Relaxed surfaces of Nb9O16Ba4H (P4/nmm)

Miller indices refer to the conventional cell with roughly a = 4.2 Å, c = 46.0 Å. A slab's termination, or an adsorbate's site, needn't be the most stable one. Unless it was free, the lattice is the bulk crystal's, which may come from another functional.

A (001) slab (8 Ba, 2 H, 18 Nb and 32 O atoms), relaxed in r2SCAN:
60
Lattice="4.1881 0 0 0 4.1881 0 0 0 59.3335" pbc="T T F"
O 1.047 1.047 7.934
Ba 3.141 3.141 8.077
O 3.141 1.047 9.914
O 1.047 3.141 9.914
Nb 1.047 1.047 9.972
H 1.047 1.047 12.041
Nb 3.141 1.047 12.054
Nb 1.047 3.141 12.054
O 3.141 3.141 12.064
Nb 1.047 1.047 14.086
O 3.141 1.047 14.169
O 1.047 3.141 14.169
Ba 3.141 3.141 16.149
O 1.047 1.047 16.194
Nb 1.047 1.047 18.183
O 3.141 1.047 18.166
O 1.047 3.141 18.166
O 1.047 1.047 20.136
Ba 3.141 3.141 20.241
O 3.141 1.047 22.171
O 1.047 3.141 22.171
Nb 1.047 1.047 22.3
Nb 3.141 1.047 24.29
Nb 1.047 3.141 24.29
O 3.141 3.141 24.285
Nb 1.047 1.047 26.327
O 3.141 1.047 26.401
O 1.047 3.141 26.401
Ba 3.141 3.141 28.292
O 1.047 1.047 28.426
O 3.141 3.141 30.908
Ba 1.047 1.047 31.042
O 3.141 1.047 32.932
O 1.047 3.141 32.932
Nb 3.141 3.141 33.006
O 1.047 1.047 35.049
Nb 3.141 1.047 35.044
Nb 1.047 3.141 35.044
Nb 3.141 3.141 37.033
O 3.141 1.047 37.163
O 1.047 3.141 37.163
Ba 1.047 1.047 39.092
O 3.141 3.141 39.198
O 3.141 1.047 41.167
O 1.047 3.141 41.167
Nb 3.141 3.141 41.15
O 3.141 3.141 43.139
Ba 1.047 1.047 43.185
O 3.141 1.047 45.165
O 1.047 3.141 45.165
Nb 3.141 3.141 45.247
O 1.047 1.047 47.27
Nb 3.141 1.047 47.28
Nb 1.047 3.141 47.28
H 3.141 3.141 47.292
O 3.141 1.047 49.419
O 1.047 3.141 49.419
Nb 3.141 3.141 49.362
Ba 1.047 1.047 51.256
O 3.141 3.141 51.4
